Relaxed point defects in Zn2SnGeAs4 (I-4)

Each is one defect in a periodic cell, named by the atoms that it adds and removes. Nearby atoms may have rearranged, and its site needn't be the most stable one. Unless it was free, the lattice is the bulk crystal's, which may come from another functional.

One As vacancy (As23Ge6Sn6Zn12, charge -3), relaxed in r2SCAN:
47
Lattice="2.8837 -8.651 -5.748 2.8837 8.651 -5.748 8.651 -2.8837 5.748" pbc="T T T"
Zn 5.876 -2.932 -8.664
Zn 5.734 2.897 -8.552
As 7.409 -4.372 -7.301
As 4.295 -1.557 -7.265
As 10.023 -1.506 -7.254
As 7.24 1.529 -7.162
As 4.262 4.333 -7.185
Sn 5.786 -5.707 -5.772
Zn 8.656 -2.924 -5.763
Sn 11.515 0.012 -5.745
Sn 5.66 0.054 -5.714
Zn 2.902 2.94 -5.66
Zn 8.533 3.012 -5.646
As 10.083 -4.333 -4.366
As 7.291 -7.29 -4.348
As 7.23 -1.519 -4.284
As 4.289 7.328 -4.26
As 4.236 -4.244 -4.235
As 13.039 -1.506 -4.238
As 4.233 1.553 -4.176
As 10.016 1.584 -4.233
As 7.135 4.211 -4.076
Zn 8.882 -0.217 -3.057
Zn 8.65 -5.753 -2.957
Ge 11.546 -2.977 -2.94
Zn 2.878 -0.013 -2.886
Ge 5.775 -8.581 -2.85
Ge 5.742 -2.864 -2.849
Ge 11.513 2.938 -2.793
Ge 5.946 2.332 -2.451
As 10.163 -7.154 -1.52
As 7.107 -4.41 -1.504
As 10.255 -1.439 -1.464
As 4.505 -1.26 -1.49
As 1.356 1.386 -1.491
As 10.093 4.364 -1.439
Zn 5.985 0.521 -0.336
Sn 8.349 2.498 -0.285
Zn 11.513 -5.762 -0.01
Sn 8.597 -2.86 0.005
Zn 11.512 5.755 -0.01
Sn 3.009 -2.83 0.051
As 7.089 -1.216 1.372
As 10.111 -4.404 1.493
As 10.116 1.439 1.479
Zn 5.805 -2.878 2.791
Ge 8.678 0.001 2.831

One As vacancy (As23Ge6Sn6Zn12, charge +1), relaxed in r2SCAN:
47
Lattice="2.8837 -8.651 -5.748 2.8837 8.651 -5.748 8.651 -2.8837 5.748" pbc="T T T"
Zn 5.723 -2.876 -8.692
Ge 8.646 0.015 -8.606
As 7.283 -4.224 -7.253
As 10.02 -1.494 -7.25
As 4.261 -1.519 -7.236
As 7.297 1.528 -7.239
As 4.266 4.282 -7.246
Sn 5.751 -5.745 -5.758
Zn 2.887 -2.873 -5.729
Zn 8.646 -2.857 -5.728
Sn 5.75 0.05 -5.746
Zn 2.889 2.943 -5.736
As 10.046 -4.306 -4.359
As 13.045 -1.508 -4.26
As 10.051 1.564 -4.263
As 4.263 7.31 -4.257
As 7.264 -7.23 -4.223
As 4.266 -4.231 -4.242
As 7.245 -1.488 -4.241
As 4.324 1.598 -4.17
As 7.305 4.286 -4.24
Zn 8.947 -0.232 -3.075
Ge 11.568 -2.968 -2.968
Zn 2.891 -5.762 -2.875
Zn 8.707 -5.723 -2.883
Ge 5.787 -2.887 -2.861
Zn 2.875 0.072 -2.897
Ge 5.866 2.944 -2.781
As 10.186 -7.127 -1.492
As 7.155 -4.385 -1.501
As 4.414 -1.352 -1.534
As 10.276 -1.449 -1.47
As 1.345 1.372 -1.484
As 10.098 4.293 -1.446
Sn 8.328 2.627 -0.339
Sn 8.663 -8.642 -0.015
Zn 5.759 -5.728 0.007
Sn 2.877 -2.853 0.006
Sn 8.674 -2.892 -0.004
Zn 11.473 5.746 -0.013
Zn 5.577 -0.221 0.242
As 10.075 1.395 1.417
As 10.175 -4.388 1.513
As 7.216 -1.381 1.534
Ge 8.655 -5.728 2.896
Zn 5.814 -2.884 2.903
Ge 8.685 0.039 2.882

One As vacancy (As23Ge6Sn6Zn12, charge -1), loosely relaxed in r2SCAN:
47
Lattice="2.8837 -8.651 -5.748 2.8837 8.651 -5.748 8.651 -2.8837 5.748" pbc="T T T"
Zn 5.821 -2.912 -8.606
As 7.374 -4.331 -7.308
As 4.26 -1.509 -7.268
As 10.011 -1.491 -7.26
As 4.262 4.319 -7.252
As 7.284 1.533 -7.237
Sn 5.793 -5.727 -5.787
Zn 8.626 -2.902 -5.77
Sn 5.686 0.065 -5.759
Zn 2.884 -2.859 -5.742
Zn 2.874 2.985 -5.712
As 10.082 -4.255 -4.359
As 4.284 -4.222 -4.259
As 7.223 -1.492 -4.305
As 13.038 -1.492 -4.263
As 4.247 1.613 -4.28
As 10.029 1.577 -4.273
As 4.263 7.313 -4.253
As 7.268 -7.216 -4.217
As 7.236 4.273 -4.245
Zn 8.876 -0.218 -3.105
Ge 5.759 -8.624 -2.865
Zn 2.885 -5.737 -2.881
Zn 8.725 -5.678 -2.903
Ge 5.788 -2.857 -2.868
Ge 11.54 -2.915 -2.933
Zn 2.887 0.083 -2.934
Zn 8.671 5.708 -2.852
Ge 5.99 2.644 -2.767
Ge 11.502 2.934 -2.83
As 10.189 -7.129 -1.507
As 7.154 -4.366 -1.507
As 10.234 -1.379 -1.485
As 4.439 -1.298 -1.54
As 1.352 1.356 -1.458
As 10.033 4.252 -1.397
Sn 8.301 2.492 -0.175
Sn 8.648 -8.628 -0.022
Zn 5.737 -5.684 0.007
Sn 8.676 -2.868 -0.006
Sn 2.916 -2.834 0.009
Zn 11.456 5.713 -0.009
Zn 5.648 -0.176 0.237
As 10.147 -4.393 1.51
As 10.134 1.446 1.504
As 7.225 -1.39 1.575
Ge 8.742 0.036 2.897

One Zn vacancy (As24Ge6Sn6Zn11, charge -2), relaxed in r2SCAN:
47
Lattice="2.8837 -8.651 -5.748 2.8837 8.651 -5.748 8.651 -2.8837 5.748" pbc="T T T"
Zn 5.824 -2.791 -8.727
Ge 8.635 -0.074 -8.651
Zn 5.712 2.766 -8.728
As 7.264 -4.25 -7.274
As 4.241 -1.499 -7.271
As 7.289 1.475 -7.269
As 4.28 4.23 -7.284
As 10.046 -1.512 -7.234
Sn 5.72 -5.817 -5.813
Zn 8.655 -2.897 -5.755
Sn 11.605 -0.053 -5.705
Sn 5.743 0.002 -5.748
Zn 2.886 2.912 -5.746
Zn 8.642 2.852 -5.749
Sn 5.737 5.77 -5.709
As 13.138 -1.736 -4.427
As 4.192 7.445 -4.43
As 7.247 -7.284 -4.256
As 4.258 -4.278 -4.272
As 7.259 -1.523 -4.257
As 10.057 1.497 -4.261
As 10.033 -4.252 -4.244
As 4.233 1.514 -4.224
As 7.3 4.243 -4.227
Zn 8.643 -5.778 -2.881
Ge 5.741 -2.889 -2.881
Ge 11.553 -2.833 -2.904
Zn 8.645 0.01 -2.87
Ge 5.765 2.89 -2.87
Zn 2.777 0.049 -2.784
Ge 11.505 2.895 -2.831
Zn 8.752 5.699 -2.77
As 10.169 -7.155 -1.508
As 7.117 -4.384 -1.497
As 4.383 -1.388 -1.495
As 10.162 -1.378 -1.482
As 7.133 1.402 -1.479
As 1.161 1.287 -1.345
As 10.389 4.487 -1.328
Zn 11.538 -5.767 -0.009
Sn 8.642 -2.884 0.019
Zn 5.759 -0.005 0.014
Sn 8.699 2.953 -0.04
As 10.153 -4.414 1.506
As 7.143 -1.362 1.517
As 10.146 1.393 1.485
Ge 8.694 -0.014 2.897

One Ge vacancy (As24Ge5Sn6Zn12, charge -4), relaxed in r2SCAN:
47
Lattice="2.8837 -8.651 -5.748 2.8837 8.651 -5.748 8.651 -2.8837 5.748" pbc="T T T"
Zn 5.892 -2.942 -8.498
Zn 5.732 2.877 -8.547
As 4.27 -1.527 -7.278
As 9.993 -1.522 -7.276
As 7.281 1.502 -7.177
As 4.237 4.28 -7.16
Zn 8.498 -2.954 -5.858
Sn 5.81 -5.624 -5.825
Sn 11.487 0.006 -5.753
Zn 2.885 -2.873 -5.747
Sn 5.642 0.05 -5.667
Zn 2.955 2.739 -5.625
Zn 8.578 3.019 -5.632
As 10.049 -4.27 -4.355
As 7.253 -7.28 -4.334
As 7.265 -1.517 -4.284
As 13.018 -1.528 -4.252
As 4.295 7.276 -4.256
As 4.221 -4.263 -4.214
As 10.004 1.519 -4.221
As 4.464 1.664 -4.078
As 7.087 4.138 -4.089
Zn 8.636 -5.758 -2.957
Zn 2.938 0.112 -3.008
Zn 8.606 5.674 -2.981
Ge 5.759 -8.604 -2.879
Ge 11.511 -2.945 -2.889
Ge 5.746 -2.846 -2.884
Zn 8.572 -0.002 -2.753
Ge 11.538 2.875 -2.837
As 7.045 1.523 -1.673
As 4.546 4.186 -1.672
As 10.156 -7.144 -1.511
As 7.108 -4.403 -1.523
As 10.204 -1.396 -1.513
As 4.396 -1.319 -1.53
As 1.376 1.395 -1.486
As 10.15 4.364 -1.469
Zn 5.91 0.064 -0.109
Sn 8.623 2.707 -0.062
Sn 8.636 -2.877 -0.024
Zn 0.016 -0.013 0.002
Sn 3.023 -2.906 0.056
As 10.139 -4.388 1.5
As 7.144 -1.367 1.508
As 10.219 1.363 1.528
Ge 8.681 0.005 2.866

One Ge vacancy (As24Ge5Sn6Zn12, charge -3, atomic moments summing to 0.6 μB), relaxed in r2SCAN:
47
Lattice="2.8837 -8.651 -5.748 2.8837 8.651 -5.748 8.651 -2.8837 5.748" pbc="T T T"
Zn 5.883 -2.949 -8.573
Zn 5.738 2.881 -8.551
As 4.271 -1.545 -7.284
As 10.002 -1.519 -7.275
As 7.276 1.509 -7.175
As 4.24 4.279 -7.163
Sn 5.813 -5.655 -5.807
Zn 8.554 -2.937 -5.83
Sn 11.494 0.001 -5.754
Zn 2.889 -2.879 -5.743
Sn 5.634 0.051 -5.692
Zn 2.963 2.738 -5.646
Zn 8.568 3.031 -5.637
As 7.248 -7.289 -4.299
As 10.047 -4.261 -4.316
As 7.241 -1.517 -4.297
As 13.029 -1.523 -4.253
As 4.305 7.271 -4.263
As 4.234 -4.263 -4.219
As 10.012 1.537 -4.24
As 4.455 1.643 -4.078
As 7.081 4.131 -4.072
Zn 2.931 0.098 -3.008
Zn 8.596 5.688 -3.002
Ge 5.748 -8.611 -2.861
Zn 8.637 -5.767 -2.929
Ge 5.748 -2.851 -2.875
Ge 11.523 -2.924 -2.889
Zn 8.576 0.014 -2.85
Ge 11.543 2.873 -2.84
As 7.024 1.491 -1.617
As 4.564 4.211 -1.627
As 10.163 -7.147 -1.503
As 7.108 -4.402 -1.517
As 10.184 -1.373 -1.514
As 4.389 -1.329 -1.526
As 1.38 1.388 -1.489
As 10.156 4.38 -1.488
Zn 5.86 0.041 -0.066
Sn 8.62 2.768 -0.059
Sn 8.641 -2.88 -0.026
Zn 0.014 -0.013 -0.003
Sn 3.026 -2.922 0.056
As 10.142 -4.393 1.5
As 7.157 -1.365 1.505
As 10.209 1.35 1.497
Ge 8.682 0.008 2.869

One Sn vacancy (As24Ge6Sn5Zn12, charge -4), relaxed in r2SCAN:
47
Lattice="2.8837 -8.651 -5.748 2.8837 8.651 -5.748 8.651 -2.8837 5.748" pbc="T T T"
Zn 5.793 0.006 -11.455
Zn 5.633 -2.753 -8.455
Zn 5.903 2.776 -8.486
As 7.289 -4.192 -7.231
As 9.995 -1.496 -7.247
As 4.247 4.233 -7.225
As 4.42 -1.207 -6.993
As 7.114 1.223 -7.024
Sn 5.784 -5.736 -5.759
Zn 3.031 -2.83 -5.838
Zn 8.524 2.785 -5.82
Sn 11.541 -0.015 -5.734
Zn 8.556 -2.757 -5.621
Zn 2.917 2.797 -5.635
As 6.967 -1.356 -4.467
As 4.523 1.374 -4.512
As 7.3 -7.304 -4.298
As 10.015 -4.211 -4.271
As 10.008 1.505 -4.252
As 4.26 -4.273 -4.213
As 13.036 -1.523 -4.199
As 7.245 4.23 -4.247
As 4.285 7.294 -4.194
Zn 8.533 -0.149 -3.02
Zn 3.012 0.115 -3.048
Ge 5.606 2.865 -2.952
Zn 8.655 -5.763 -2.899
Ge 5.884 -2.868 -2.949
Zn 8.632 5.765 -2.873
Ge 5.73 -8.531 -2.795
Ge 11.578 -2.979 -2.779
As 4.422 -1.401 -1.565
As 7.113 1.403 -1.597
As 10.196 -7.142 -1.487
As 7.101 -4.45 -1.476
As 10.161 -1.354 -1.538
As 1.4 1.356 -1.529
As 10.181 4.383 -1.484
Sn 8.678 -2.915 -0.051
Zn 5.793 -0.003 -0.075
Sn 2.887 -2.854 -0.003
Sn 8.592 2.875 -0.011
As 10.191 -4.422 1.471
As 7.169 -1.381 1.469
As 10.155 1.41 1.511
Ge 8.671 -5.785 2.873
Ge 8.665 0.004 2.874

One Sn vacancy (As24Ge6Sn5Zn12, charge -3, atomic moments summing to 0.6 μB), relaxed in r2SCAN:
47
Lattice="2.8837 -8.651 -5.748 2.8837 8.651 -5.748 8.651 -2.8837 5.748" pbc="T T T"
Zn 5.793 0.004 -11.448
Zn 5.624 -2.751 -8.484
Zn 5.909 2.773 -8.494
As 7.263 -4.216 -7.269
As 10.001 -1.483 -7.262
As 4.268 4.235 -7.238
As 4.396 -1.216 -7.018
As 7.119 1.215 -7.027
Zn 3.003 -2.824 -5.855
Zn 8.521 2.797 -5.857
Sn 5.779 -5.736 -5.753
Zn 8.565 -2.783 -5.72
Sn 11.546 -0.014 -5.737
Zn 2.94 2.793 -5.701
Sn 5.762 5.785 -5.727
As 7.056 -1.355 -4.396
As 4.491 1.327 -4.446
As 7.292 -7.296 -4.292
As 9.991 -4.208 -4.28
As 10.018 1.529 -4.272
As 4.246 -4.258 -4.227
As 13.038 -1.521 -4.201
As 7.258 4.218 -4.247
As 4.282 7.296 -4.191
Zn 8.582 -0.074 -2.977
Zn 2.966 0.083 -2.986
Zn 8.645 -5.759 -2.901
Ge 5.827 -2.845 -2.929
Ge 5.654 2.844 -2.936
Zn 8.639 5.755 -2.872
Ge 5.727 -8.528 -2.806
Ge 11.574 -2.982 -2.811
As 7.129 1.401 -1.555
As 10.185 -7.139 -1.499
As 7.1 -4.422 -1.497
As 4.404 -1.389 -1.521
As 10.175 -1.378 -1.538
As 1.381 1.368 -1.513
As 10.188 4.386 -1.481
Sn 8.669 -2.911 -0.04
Zn 5.795 -0.001 -0.043
Sn 8.617 2.882 -0.005
As 10.183 -4.425 1.474
As 7.163 -1.383 1.48
As 10.179 1.383 1.502
Ge 8.669 -5.782 2.873
Ge 8.663 0.006 2.869

One interstitial As atom (As25Ge6Sn6Zn12, charge +1), loosely relaxed in r2SCAN:
49
Lattice="2.8837 -8.651 -5.748 2.8837 8.651 -5.748 8.651 -2.8837 5.748" pbc="T T T"
Zn 5.7 -2.651 -8.623
Zn 5.748 2.866 -8.622
As 7.111 -4.042 -7.281
As 10.016 -1.498 -7.255
As 7.296 1.494 -7.281
As 4.254 4.265 -7.259
As 4.182 -1.459 -7.228
Sn 5.727 -5.706 -5.754
Zn 8.723 -2.958 -5.79
Sn 5.79 -0.014 -5.786
Zn 8.621 2.864 -5.766
Zn 2.882 -2.911 -5.744
As 4.125 1.427 -4.398
As 7.29 -7.271 -4.286
As 10.117 -4.313 -4.295
As 7.255 -1.614 -4.345
As 13.057 -1.533 -4.267
As 10.075 1.535 -4.326
As 4.29 7.301 -4.304
As 4.236 -4.248 -4.224
As 7.199 4.165 -4.24
Zn 8.756 -0.148 -3.176
Ge 5.336 3.031 -3.064
Ge 5.771 -8.664 -2.901
Zn 8.685 -5.762 -2.89
Ge 5.779 -2.906 -2.879
Ge 11.546 -2.884 -2.893
Zn 2.877 -0.035 -2.872
Zn 8.57 5.673 -2.828
As 10.144 -1.411 -1.592
As 10.205 -7.158 -1.531
As 7.125 -4.415 -1.505
As 4.453 -1.371 -1.517
As 1.393 1.355 -1.48
As 10.198 4.348 -1.5
As 7.883 0.928 -1.189
As 6.057 2.341 -0.884
Zn 11.485 -0.02 -0.114
Sn 8.695 -8.665 -0.035
Sn 2.916 -2.892 -0.017
Sn 8.674 -2.917 -0.029
Zn 5.855 -0.137 0.061
Sn 8.998 2.81 0.232
As 10.167 -4.424 1.482
As 7.194 -1.471 1.574
As 10.405 1.253 1.693
Ge 8.671 -5.782 2.859
Ge 8.703 -0.026 2.907
Zn 8.658 -2.885 5.727

One interstitial As atom (As25Ge6Sn6Zn12, charge +3), loosely relaxed in r2SCAN:
49
Lattice="2.8837 -8.651 -5.748 2.8837 8.651 -5.748 8.651 -2.8837 5.748" pbc="T T T"
Zn 5.8 -0.017 -11.413
Zn 5.793 -2.877 -8.62
Zn 5.77 2.878 -8.611
Ge 8.633 -0.076 -8.484
As 7.338 -4.254 -7.283
As 4.31 -1.492 -7.252
As 4.283 4.286 -7.254
As 10.032 -1.563 -7.175
As 7.302 1.519 -7.238
Sn 5.764 -5.651 -5.807
Zn 2.908 -2.803 -5.796
Zn 2.954 2.894 -5.767
Zn 8.581 -2.891 -5.72
Sn 5.799 0.013 -5.736
Sn 11.509 -0.025 -5.704
Zn 8.617 2.837 -5.691
Sn 5.777 5.753 -5.713
As 4.216 -4.241 -4.269
As 10.116 -4.238 -4.287
As 4.297 1.532 -4.264
As 7.174 -7.304 -4.237
As 7.273 -1.516 -4.229
As 13.06 -1.525 -4.247
As 10.065 1.552 -4.246
As 7.295 4.245 -4.233
As 4.309 7.288 -4.217
As 9.709 -7.067 -3.976
Zn 8.215 -5.287 -2.987
Ge 5.683 -2.801 -2.895
Zn 2.92 0.005 -2.947
Zn 8.714 -0.021 -2.916
Ge 5.799 2.873 -2.884
Ge 11.587 -2.867 -2.816
Zn 8.643 5.751 -2.847
As 10.297 -7.287 -1.505
As 4.333 -1.365 -1.505
As 10.221 -1.345 -1.507
As 7.207 1.386 -1.535
As 10.292 4.46 -1.544
As 6.943 -4.219 -1.37
As 1.501 1.246 -1.4
Zn 5.779 -0.059 -0.122
Sn 8.809 2.892 -0.102
Sn 8.687 -2.815 -0.025
As 10.165 -4.372 1.441
As 10.234 1.332 1.508
As 7.197 -1.35 1.575
Ge 8.716 -5.747 2.851
Ge 8.873 -0.157 2.953

One interstitial As atom (As25Ge6Sn6Zn12, charge -1), loosely relaxed in r2SCAN:
49
Lattice="2.8837 -8.651 -5.748 2.8837 8.651 -5.748 8.651 -2.8837 5.748" pbc="T T T"
Zn 5.641 -2.661 -8.652
Ge 8.655 0.014 -8.58
Zn 5.763 2.884 -8.62
As 7.087 -4.003 -7.311
As 4.243 4.288 -7.266
As 4.204 -1.454 -7.191
As 9.99 -1.522 -7.206
As 7.269 1.498 -7.234
Sn 5.844 -5.749 -5.799
Zn 8.72 -3.056 -5.775
Zn 2.901 -2.93 -5.717
Zn 14.403 -2.881 -5.747
Sn 5.783 0.003 -5.727
As 7.285 -1.629 -4.36
As 10.082 1.565 -4.368
As 7.288 -7.341 -4.27
As 4.292 -4.29 -4.252
As 10.168 -4.34 -4.283
As 4.199 1.522 -4.338
As 7.236 4.286 -4.323
As 4.282 7.326 -4.268
As 13.039 -1.535 -4.23
Zn 8.769 -0.107 -3.215
Ge 5.481 3.138 -3.048
Zn 8.684 -5.783 -2.929
Ge 5.779 -2.886 -2.892
Zn 2.882 0.034 -2.886
Ge 11.526 -2.901 -2.834
Zn 8.582 5.672 -2.778
As 10.154 -1.376 -1.568
As 10.208 -7.161 -1.513
As 7.163 -4.381 -1.538
As 4.449 -1.329 -1.546
As 1.381 1.365 -1.465
As 10.166 4.328 -1.48
As 7.832 0.622 -1.176
As 6.135 2.404 -0.953
Zn 5.76 -5.722 -0.058
Sn 2.894 -2.816 -0.061
Zn 11.498 0.008 -0.057
Sn 8.7 -8.676 -0.034
Sn 8.655 -2.862 -0.004
Sn 8.819 2.684 0.013
Zn 5.852 -0.185 0.09
As 10.18 -4.398 1.473
As 10.309 1.322 1.639
As 7.171 -1.498 1.668
Ge 8.662 -5.75 2.843
Ge 8.708 -0.018 2.908

One interstitial As atom (As25Ge6Sn6Zn12, charge -3), loosely relaxed in r2SCAN:
49
Lattice="2.8837 -8.651 -5.748 2.8837 8.651 -5.748 8.651 -2.8837 5.748" pbc="T T T"
Zn 5.586 -2.865 -8.812
Ge 7.806 -0.933 -7.951
As 7.331 -4.087 -7.495
As 7.412 1.454 -7.36
As 4.233 -1.454 -7.259
As 4.443 4.315 -7.168
As 10.706 -2.085 -6.805
Sn 5.956 -5.575 -5.777
Zn 8.584 -2.775 -5.824
Sn 5.763 0.147 -5.784
Zn 2.94 2.93 -5.814
As 7.295 4.071 -4.399
As 3.918 7.351 -4.431
As 4.281 -4.158 -4.299
As 7.222 -1.464 -4.28
As 10.14 1.497 -4.279
As 7.134 -7.279 -4.21
As 9.971 -4.25 -4.239
As 4.185 1.529 -4.232
As 13.197 -1.481 -4.119
As 7.104 -9.698 -3.165
Zn 8.687 0.004 -2.95
Zn 8.62 -5.842 -2.946
Ge 11.559 -2.87 -2.916
Ge 5.758 2.891 -2.93
Zn 3.054 -5.688 -2.801
Ge 5.735 -2.81 -2.845
Zn 2.841 0.019 -2.794
As 10.221 -1.358 -1.553
As 7.176 1.426 -1.58
As 10.252 4.35 -1.625
As 10.189 -7.12 -1.517
As 7.163 -4.351 -1.537
As 1.4 1.537 -1.475
As 4.428 -1.303 -1.434
Zn 11.415 -11.363 -0.167
Zn 5.87 -5.877 -0.098
Sn 8.627 2.979 -0.061
Zn 11.534 -5.7 -0.014
Sn 8.689 -2.84 -0.032
Zn 5.75 0.251 0.007
Sn 8.843 -8.688 0.077
Sn 2.951 -2.688 0.25
As 7.139 -1.311 1.405
As 10.059 1.337 1.375
As 10.168 -4.377 1.5
Zn 5.926 -3.135 2.576
Ge 8.634 0.002 2.836
Ge 8.788 -5.855 2.915

One interstitial As atom (As25Ge6Sn6Zn12, charge +2, atomic moments summing to 0.6 μB), loosely relaxed in r2SCAN:
49
Lattice="2.8837 -8.651 -5.748 2.8837 8.651 -5.748 8.651 -2.8837 5.748" pbc="T T T"
Zn 5.777 -0.021 -11.452
Zn 5.805 -2.865 -8.625
Ge 8.626 -0.026 -8.533
As 7.353 -4.227 -7.276
As 4.293 -1.475 -7.27
As 4.278 4.288 -7.266
As 10.035 -1.503 -7.224
As 7.296 1.535 -7.24
Sn 5.753 -5.62 -5.812
Zn 2.913 -2.759 -5.773
Zn 2.958 2.898 -5.774
Zn 8.64 -2.838 -5.743
Sn 5.794 0.016 -5.75
Sn 11.529 -0.024 -5.698
Zn 8.633 2.85 -5.702
Sn 5.765 5.752 -5.717
As 7.162 -7.287 -4.258
As 4.212 -4.209 -4.275
As 10.125 -4.137 -4.294
As 4.299 1.535 -4.271
As 7.275 -1.508 -4.246
As 13.087 -1.507 -4.248
As 10.059 1.544 -4.246
As 7.297 4.25 -4.24
As 4.292 7.301 -4.233
As 9.588 -7.395 -3.757
Zn 8.337 -5.24 -3.078
Zn 2.932 -0.008 -2.958
Zn 2.897 -5.753 -2.876
Ge 5.716 -2.822 -2.895
Zn 8.687 0 -2.909
Ge 5.798 2.88 -2.879
Ge 11.593 -2.824 -2.846
Zn 8.647 5.742 -2.826
As 4.33 -1.403 -1.532
As 10.218 -1.328 -1.514
As 7.182 1.379 -1.527
As 10.206 4.394 -1.478
As 10.371 -7.328 -1.415
As 6.999 -4.275 -1.419
As 1.536 1.233 -1.396
Zn 5.72 -0.042 -0.171
Sn 8.693 -2.829 -0.048
Sn 8.7 2.843 0.029
As 10.137 -4.378 1.459
As 10.269 1.332 1.511
As 7.192 -1.366 1.569
Ge 8.673 -5.742 2.879
Ge 8.939 -0.173 2.945

One interstitial As atom (As25Ge6Sn6Zn12, charge -2, atomic moments summing to 0.5 μB), relaxed in r2SCAN:
49
Lattice="2.8837 -8.651 -5.748 2.8837 8.651 -5.748 8.651 -2.8837 5.748" pbc="T T T"
Zn 5.621 -2.922 -8.732
Ge 7.74 -0.895 -7.974
As 7.293 -4.168 -7.359
As 7.356 1.469 -7.285
As 4.257 -1.444 -7.248
As 4.39 4.277 -7.218
As 10.666 -1.936 -6.893
Zn 2.941 -2.843 -5.756
Zn 8.608 -2.744 -5.843
Zn 2.914 2.932 -5.804
Sn 5.871 -5.717 -5.739
Sn 5.728 0.153 -5.732
As 7.242 4.175 -4.357
As 3.879 7.284 -4.448
As 4.307 -4.203 -4.266
As 10.003 -4.196 -4.268
As 7.234 -1.456 -4.282
As 10.115 1.528 -4.294
As 7.355 -7.262 -4.231
As 4.175 1.568 -4.211
As 13.178 -1.474 -4.143
As 7.012 -9.577 -3.261
Zn 8.7 0.014 -2.96
Zn 8.709 -5.761 -2.881
Ge 11.572 -2.859 -2.904
Ge 5.775 -2.826 -2.855
Ge 5.749 2.915 -2.904
Zn 3.039 -5.72 -2.802
Zn 2.862 0.007 -2.823
As 10.215 -1.353 -1.554
As 7.198 1.434 -1.607
As 10.224 4.329 -1.631
As 10.248 -7.119 -1.512
As 7.166 -4.363 -1.52
As 4.437 -1.325 -1.464
As 1.367 1.448 -1.484
Zn 11.365 -11.409 -0.156
Zn 5.815 -5.81 -0.054
Zn 5.837 0.172 -0.061
Sn 8.726 -2.872 -0.04
Sn 8.63 2.957 -0.049
Sn 8.848 -8.626 0.077
Sn 2.869 -2.729 0.119
As 7.183 -1.347 1.391
As 10.072 1.336 1.402
As 10.196 -4.405 1.492
Zn 5.929 -3.081 2.617
Ge 8.649 -0.019 2.833
Ge 8.765 -5.845 2.889

One interstitial Ge atom (As24Ge7Sn6Zn12, charge +2), loosely relaxed in r2SCAN:
49
Lattice="2.8837 -8.651 -5.748 2.8837 8.651 -5.748 8.651 -2.8837 5.748" pbc="T T T"
Zn 5.753 -2.869 -8.596
Ge 8.508 0.125 -8.513
As 4.168 4.201 -7.297
As 7.284 -4.247 -7.238
As 4.242 -1.485 -7.241
As 9.964 -1.434 -7.221
As 7.176 1.612 -7.168
Sn 5.762 -5.752 -5.762
Sn 5.648 5.73 -5.83
Zn 2.902 -8.597 -5.705
Zn 2.927 -2.872 -5.726
Zn 8.64 -2.909 -5.732
Sn 5.727 0.009 -5.716
As 7.284 -1.501 -4.274
As 13.021 -1.516 -4.257
As 10.012 1.533 -4.279
As 7.232 4.259 -4.271
As 7.259 -7.258 -4.204
As 4.282 -4.246 -4.239
As 10.042 -4.225 -4.249
As 4.243 1.532 -4.225
As 4.233 7.316 -4.222
Zn 2.849 -5.744 -2.912
Zn 8.715 -5.75 -2.853
Ge 5.805 -2.881 -2.892
Ge 11.537 -2.867 -2.858
Zn 2.876 0.021 -2.857
Zn 8.683 -0.019 -2.913
Ge 5.734 2.91 -2.866
Ge 11.526 2.864 -2.9
Zn 8.777 5.569 -2.756
As 7.229 1.469 -1.578
As 10.198 -7.117 -1.466
As 7.133 -4.405 -1.522
As 4.435 -1.377 -1.504
As 10.174 -1.363 -1.495
As 1.363 1.377 -1.477
As 10.273 4.323 -1.402
Sn 8.705 -2.957 -0.052
Zn 5.954 0.116 -0.127
Sn 8.673 -8.614 0.01
Zn 5.779 -5.734 0.007
Zn 11.508 -0.018 0.038
Sn 8.67 2.887 0.059
As 10.183 -4.418 1.517
Ge 4.61 -1.383 1.507
As 7.259 -1.394 1.509
As 10.164 1.355 1.524
Ge 8.681 0.045 2.945

One interstitial Ge atom (As24Ge7Sn6Zn12, charge +1, atomic moments summing to 0.6 μB), relaxed in r2SCAN:
49
Lattice="2.8837 -8.651 -5.748 2.8837 8.651 -5.748 8.651 -2.8837 5.748" pbc="T T T"
Zn 5.737 -2.843 -8.557
Ge 8.526 0.075 -8.572
As 4.156 4.192 -7.337
As 7.282 -4.241 -7.226
As 4.226 -1.469 -7.209
As 9.954 -1.455 -7.238
As 7.194 1.591 -7.204
Sn 5.583 5.728 -5.826
Sn 5.816 -5.77 -5.715
Zn 2.918 -2.876 -5.698
Zn 8.64 -2.901 -5.717
Sn 5.735 0.029 -5.714
As 7.277 -1.494 -4.262
As 13.019 -1.503 -4.281
As 9.997 1.535 -4.305
As 7.2 4.254 -4.287
As 7.32 -7.278 -4.174
As 4.305 -4.245 -4.238
As 10.044 -4.221 -4.234
As 4.228 1.525 -4.219
As 4.158 7.308 -4.235
Zn 2.861 -5.748 -2.929
Ge 5.805 -2.882 -2.87
Ge 11.547 -2.852 -2.862
Zn 8.682 -0.005 -2.904
Ge 5.725 2.905 -2.861
Zn 8.749 -5.766 -2.824
Zn 2.865 0.015 -2.84
Zn 8.765 5.609 -2.8
As 7.213 1.459 -1.552
As 10.255 -7.132 -1.47
As 7.157 -4.403 -1.519
As 4.411 -1.39 -1.492
As 10.17 -1.369 -1.497
As 1.413 1.387 -1.426
As 10.239 4.332 -1.443
Zn 5.95 0.082 -0.084
Zn 11.523 -11.483 0.01
Sn 8.669 -8.608 -0.027
Zn 5.762 -5.722 -0.018
Sn 8.689 -2.924 -0.019
Zn 11.509 -0.007 0.028
Sn 8.678 2.896 0.065
As 10.174 -4.413 1.523
Ge 4.549 -1.456 1.452
As 7.262 -1.374 1.545
As 10.225 1.415 1.523
Ge 8.624 -5.783 2.826
Ge 8.778 0.038 2.927
